Relaxed structures: In0.8125Ga0.1875As0.75P0.25/InAs0.5625P0.4375 on InAs0.25P0.75(001)

Each layer is strained to the substrate's lattice, and an alloy is one quasirandom cell.

Bulk In0.8125Ga0.1875As0.75P0.25, strained in its (001) plane (12 As, 3 Ga, 13 In and 4 P atoms), relaxed in r2SCAN+rVV10:
32
Lattice="8.3934 0 0 0 8.3934 0 0 0 11.9493" pbc="T T T"
Ga 4.187 0 0.748
In 0.005 8.389 0.741
In -0.001 4.203 0.83
Ga 4.196 4.199 0.836
P 2.218 4.208 2.191
P 6.175 4.209 2.191
As 2.198 8.386 2.17
As 6.192 8.386 2.167
In 2.162 2.128 3.673
In 6.232 2.133 3.681
In 2.196 6.271 3.711
In 6.196 6.267 3.72
As 0.006 2.123 5.153
As 0.005 6.27 5.152
As 4.191 2.018 5.313
P 4.19 6.376 5.305
In 0.046 4.198 6.749
In 4.16 4.241 6.722
Ga 4.191 8.344 6.673
In 0 8.391 6.687
As 2.21 8.384 8.142
As 6.18 8.383 8.138
P 2.121 4.201 8.228
As 6.282 4.2 8.226
In 2.166 2.124 9.7
In 6.228 2.081 9.738
In 2.159 6.266 9.71
In 6.235 6.307 9.748
As 0.01 2.115 11.185
As 0.01 6.279 11.187
As 4.187 2.12 11.388
As 4.187 6.275 11.387

Bulk InAs0.5625P0.4375, strained in its (001) plane (9 As, 16 In and 7 P atoms), relaxed in r2SCAN+rVV10:
32
Lattice="8.3934 0 0 0 8.3934 0 0 0 12.1325" pbc="T T T"
In 4.206 4.197 0.672
In 8.387 4.246 0.72
In 4.242 8.391 0.709
In 8.346 8.345 0.758
As 2.113 8.377 2.248
P 6.278 8.375 2.248
As 2.115 4.214 2.251
As 6.28 4.211 2.254
In 6.292 2.054 3.73
In 2.099 2.097 3.79
In 2.148 6.298 3.84
In 6.249 6.336 3.78
As 4.218 2.093 5.322
As 8.369 2.092 5.32
P 4.222 6.302 5.322
As 8.373 6.301 5.318
In 4.246 4.244 6.828
In 4.241 8.347 6.837
In 8.342 4.198 6.876
In 8.348 8.392 6.885
As 2.113 4.212 8.362
P 6.278 4.212 8.37
As 2.114 8.378 8.361
P 6.278 8.379 8.37
In 6.25 2.099 9.811
In 2.148 2.092 9.895
In 2.098 6.302 9.941
In 6.291 6.296 9.858
P 4.224 2.089 11.364
As 8.371 2.089 11.363
P 4.219 6.303 11.361
P 8.368 6.305 11.358

A superlattice of the two layers (32 As, 5 Ga, 43 In and 16 P atoms), relaxed in r2SCAN:
96
Lattice="8.3934 0 0 0 8.3934 0 0 0 36.1197" pbc="T T T"
Ga 4.203 8.352 0.688
In 8.392 8.381 0.724
Ga 4.208 4.246 0.772
In 8.385 4.217 0.829
P 2.235 4.223 2.144
As 2.214 8.379 2.119
As 6.184 8.38 2.141
P 6.161 4.223 2.166
In 2.176 2.131 3.617
In 6.219 2.136 3.641
In 2.2 6.277 3.678
In 6.192 6.272 3.701
As 0.01 2.125 5.097
As 0.008 6.271 5.121
As 4.187 2.021 5.28
P 4.185 6.378 5.281
In 8.392 0.006 6.646
Ga 4.186 8.348 6.641
In 0.046 4.192 6.71
In 4.157 4.241 6.695
As 2.206 8.387 8.107
As 6.178 8.386 8.101
P 2.117 4.2 8.198
As 6.283 4.198 8.195
In 2.164 2.122 9.667
In 6.223 2.078 9.708
In 2.157 6.269 9.675
In 6.23 6.31 9.716
As 0.008 2.102 11.148
As 0.008 6.29 11.149
As 4.181 2.117 11.361
As 4.181 6.275 11.361
Ga 4.18 0.001 12.676
In 0.001 4.202 12.717
In 0.007 8.388 12.673
Ga 4.189 4.195 12.762
P 2.195 4.203 14.106
P 6.192 4.203 14.086
As 2.197 8.386 14.115
As 6.188 8.386 14.093
In 2.135 2.138 15.614
In 6.255 2.143 15.594
In 6.211 6.249 15.621
In 2.181 6.254 15.641
As 8.385 2.102 17.126
As 8.386 6.288 17.097
As 4.203 2.101 17.198
P 4.204 6.282 17.187
In 0.004 4.21 18.683
In 4.195 4.236 18.692
In 4.233 8.343 18.697
In 8.355 8.376 18.689
As 6.296 4.212 20.232
As 2.099 8.373 20.223
P 6.293 8.371 20.204
As 2.1 4.215 20.251
In 6.29 2.047 21.702
In 2.103 2.09 21.775
In 2.134 6.302 21.829
In 6.269 6.339 21.757
As 4.223 2.09 23.305
As 8.367 2.089 23.296
P 4.227 6.304 23.29
As 8.372 6.302 23.316
In 4.249 4.248 24.808
In 4.244 8.343 24.819
In 8.348 0.003 24.871
In 8.343 4.192 24.86
As 2.113 4.211 26.348
As 2.113 8.378 26.344
P 6.281 4.211 26.355
P 6.281 8.379 26.353
In 6.257 2.096 27.796
In 6.299 6.298 27.842
In 2.142 2.09 27.883
In 2.093 6.304 27.929
P 4.227 2.082 29.336
P 4.223 6.31 29.333
As 8.369 2.084 29.366
P 8.367 6.311 29.36
In 4.213 4.197 30.758
In 4.247 8.392 30.822
In 8.382 4.247 30.854
In 8.341 8.344 30.911
As 2.141 4.216 32.345
As 6.256 4.213 32.37
As 2.134 8.379 32.376
P 6.256 8.376 32.396
In 2.144 2.115 33.899
In 6.25 2.07 33.869
In 2.204 6.283 33.948
In 6.196 6.321 33.918
As 8.388 6.27 35.342
As 8.385 2.129 35.372
As 4.208 2.115 35.528
P 4.209 6.286 35.543
